Relaxed structures: LaAgSeTe

The amount of Co in LaAgSeTe was varied, by putting it in place of one Ag atom in cells of 32 and 16 atoms. In each cell the atoms and the lattice relaxed.

LaAgSeTe (P21/c), relaxed in r2SCAN+rVV10:
{"group": "P2_1/c", "cell": {"a": 6.79, "b": 7.992, "c": 7.863, "beta": 95.33}, "sites": [["Ag", "4e", 0.0509, 0.6726, 0.5326], ["La", "4e", 0.3398, 0.033, 0.7163], ["Se", "4e", 0.4269, 0.7273, 0.4965], ["Te", "4e", 0.1352, 0.0912, 0.2872]]}

Co substituting for Ag in LaAgSeTe (P21/c), 12.5% Co, spin-polarized, relaxed in HSE06:
32
Lattice="6.0537 -0.0087 7.8546 -6.8475 8.0087 -0.0282 -6.8155 -7.9818 -0.0348" pbc="T T T"
Se -10.703 -1.813 -0.043
Se -2.961 1.829 0.017
Se -9.76 1.852 -0.019
Ag -6.471 -1.37 0.217
Ag -6.492 6.59 0.231
La -4.665 -4.243 1.685
Te -7.882 -3.194 1.716
La -4.695 3.754 1.696
Te -7.945 4.749 1.655
La -2.567 -0.263 2.222
La -9.376 -0.221 2.186
Te 0.67 0.74 2.227
Te -6.141 0.761 2.199
Ag -7.574 2.607 3.643
Ag -0.734 2.624 3.653
Se -3.319 -5.829 3.937
Se -4.361 -2.191 3.892
Se -3.329 2.185 3.929
Se -4.31 5.853 3.893
Co -6.815 -2.641 4.064
Ag -0.046 -2.605 4.192
Te -8.156 -0.823 5.455
Te -1.496 -0.723 5.579
La -5.051 0.249 5.597
La 1.709 0.287 5.61
La -2.939 -3.738 6.127
Te 0.325 3.355 6.119
La -2.917 4.276 6.114
Te 0.293 -4.739 6.182
Ag -1.161 -6.664 7.505
Ag -1.107 1.458 7.537
Se 2.174 -1.813 7.797

Co substituting for Ag in LaAgSeTe (P21/c), 12.5% Co, spin-polarized, relaxed in PBEsol:
32
Lattice="5.9237 0.0032 7.7718 -6.6595 7.9081 -0.0476 -6.6372 -7.8892 -0.0711" pbc="T T T"
Se -10.448 -1.78 -0.074
Se -9.452 1.815 -0.063
Se -2.849 1.798 0.001
Ag -6.371 -1.359 0.181
Ag -6.389 6.499 0.2
La -4.529 -4.189 1.637
Te -7.793 4.655 1.613
Te -7.711 -3.175 1.708
La -4.568 3.724 1.659
La -9.109 -0.205 2.124
Te -5.905 0.728 2.125
La -2.502 -0.256 2.182
Te 0.725 0.699 2.188
Ag -7.279 2.565 3.579
Ag -0.621 2.559 3.622
Se -4.327 -2.183 3.835
Se -4.225 5.78 3.829
Se -3.176 -5.744 3.87
Se -3.187 2.166 3.852
Co -6.689 -2.651 3.988
Ag -0.111 -2.559 4.126
Te -7.933 -0.83 5.311
Te -1.495 -0.665 5.5
La -4.894 0.245 5.503
La 1.687 0.283 5.539
La -2.829 -3.688 6.035
Te 0.415 3.414 6.021
La -2.809 4.214 6.002
Te 0.37 -4.64 6.097
Ag -1.041 -6.585 7.376
Ag -0.96 1.487 7.419
Se 2.111 -1.772 7.694

Co substituting for Ag in LaAgSeTe (P21/c), 12.5% Co, spin-polarized, relaxed in r2SCAN:
32
Lattice="6.0754 -0.0058 7.8723 -6.8647 8.0285 -0.0311 -6.8364 -8.0049 -0.0406" pbc="T T T"
Se -10.742 -1.819 -0.046
Se -2.954 1.833 0.017
Se -9.769 1.855 -0.022
Ag -6.494 -1.336 0.22
Ag -6.512 6.635 0.235
La -4.67 -4.262 1.686
Te -7.877 -3.18 1.726
La -4.706 3.765 1.702
Te -7.954 4.779 1.652
La -2.585 -0.266 2.221
La -9.399 -0.224 2.184
Te -6.168 0.789 2.196
Te 0.653 0.757 2.235
Ag -7.586 2.645 3.64
Ag -0.729 2.659 3.653
Se -3.31 -5.85 3.947
Se -4.411 -2.204 3.897
Se -3.323 2.192 3.937
Se -4.333 5.872 3.898
Co -6.837 -2.699 4.073
Ag -0.048 -2.641 4.208
Te -8.139 -0.863 5.442
Te -1.489 -0.743 5.583
La -5.058 0.255 5.61
La 1.713 0.292 5.623
La -2.953 -3.748 6.13
Te 0.324 3.365 6.13
La -2.918 4.291 6.117
Te 0.274 -4.766 6.203
Ag -1.16 -6.722 7.502
Ag -1.094 1.442 7.532
Se 2.17 -1.815 7.806

Co substituting for Ag in LaAgSeTe (P21/c), 12.5% Co, spin-polarized, relaxed in r2SCAN+rVV10:
32
Lattice="6.0133 -0.004 7.8322 -6.7877 7.9924 -0.0343 -6.7626 -7.9713 -0.0452" pbc="T T T"
Se -10.638 -1.803 -0.055
Se -9.65 1.836 -0.031
Se -2.907 1.82 0.017
Ag -6.455 -1.349 0.21
Ag -6.473 6.594 0.228
Te -7.893 4.731 1.638
La -4.612 -4.247 1.664
Te -7.82 -3.191 1.714
La -4.652 3.747 1.682
La -2.555 -0.266 2.212
La -9.299 -0.222 2.168
Te 0.68 0.733 2.224
Te -6.073 0.757 2.181
Ag -7.465 2.619 3.622
Ag -0.688 2.629 3.64
Se -3.259 -5.812 3.923
Se -4.375 -2.198 3.873
Se -3.274 2.187 3.911
Se -4.295 5.836 3.868
Co -6.795 -2.677 4.053
Ag -0.079 -2.615 4.177
Te -8.089 -0.833 5.411
Te -1.491 -0.712 5.55
La -5.006 0.255 5.568
La 1.712 0.288 5.59
La -2.913 -3.724 6.101
Te 0.35 3.373 6.098
La -2.883 4.271 6.08
Te 0.306 -4.718 6.169
Ag -1.108 -6.676 7.463
Ag -1.045 1.448 7.496
Se 2.141 -1.8 7.764

Co substituting for Ag in LaAgSeTe (P21/c), 25% Co, spin-polarized, relaxed in HSE06:
16
Lattice="-6.8015 0.0252 -0.04 0.7644 -0.0128 -7.8159 0.0303 -7.9763 -0.01" pbc="T T T"
Se -2.132 -6.154 -7.813
Ag -5.688 -1.391 -7.604
La -3.867 -4.235 -6.127
Te -0.303 -3.216 -6.048
Te -5.331 -7.219 -5.652
La -1.8 -0.248 -5.591
Ag 0.084 -5.378 -4.153
Se -2.514 -5.815 -3.889
Se -3.598 -2.173 -3.919
Co -6.051 -2.622 -3.742
Te -0.596 -0.823 -2.32
La -4.27 -7.712 -2.246
Te -5.692 -4.61 -1.727
La -2.131 -3.725 -1.718
Ag -0.319 -6.587 -0.345
Se -3.847 -1.805 -0.033

Co substituting for Ag in LaAgSeTe (P21/c), 25% Co, spin-polarized, relaxed in PBEsol:
16
Lattice="-6.6197 0.0126 -0.0688 0.71 -0.0295 -7.6656 0.0151 -7.8904 -0.0284" pbc="T T T"
Se -2.074 -6.118 -7.7
Ag -5.653 -1.4 -7.485
La -3.803 -4.203 -6.049
Te -0.383 -3.213 -5.882
Te -5.163 -7.183 -5.608
La -1.78 -0.254 -5.484
Ag 0.13 -5.368 -4.056
Se -3.631 -2.185 -3.852
Se -2.437 -5.758 -3.842
Co -5.981 -2.657 -3.68
Te -0.612 -0.837 -2.323
La -4.173 -7.641 -2.244
Te -5.493 -4.469 -1.735
La -2.076 -3.692 -1.715
Ag -0.247 -6.507 -0.402
Se -3.782 -1.774 -0.046

Co substituting for Ag in LaAgSeTe (P21/c), 25% Co, spin-polarized, relaxed in r2SCAN:
16
Lattice="-6.8102 0.0224 -0.0471 0.7573 -0.0159 -7.8256 0.0269 -8.0037 -0.0135" pbc="T T T"
Se -2.124 -6.179 -7.828
Ag -5.714 -1.364 -7.612
La -3.872 -4.257 -6.141
Te -0.295 -3.204 -6.039
Te -5.359 -7.224 -5.673
La -1.817 -0.25 -5.601
Ag 0.087 -5.371 -4.162
Se -2.509 -5.842 -3.895
Se -3.65 -2.188 -3.926
Co -6.072 -2.683 -3.742
La -4.281 -7.736 -2.251
Te -0.575 -0.864 -2.342
Te -5.713 -4.625 -1.73
La -2.143 -3.738 -1.734
Ag -0.31 -6.644 -0.376
Se -3.863 -1.809 -0.037

Co substituting for Ag in LaAgSeTe (P21/c), 25% Co, spin-polarized, relaxed in r2SCAN+rVV10:
16
Lattice="-6.7431 0.0191 -0.047 0.7495 -0.0167 -7.7724 0.0229 -7.971 -0.0146" pbc="T T T"
Se -2.095 -6.162 -7.776
Ag -5.687 -1.374 -7.562
La -3.836 -4.246 -6.113
Te -0.32 -3.216 -6.001
Te -5.285 -7.22 -5.632
La -1.8 -0.252 -5.559
Ag 0.109 -5.367 -4.128
Se -2.478 -5.81 -3.869
Se -3.627 -2.188 -3.904
Co -6.041 -2.668 -3.713
Te -0.599 -0.836 -2.327
La -4.237 -7.706 -2.244
Te -5.635 -4.586 -1.716
La -2.116 -3.718 -1.718
Ag -0.282 -6.606 -0.373
Se -3.837 -1.795 -0.039
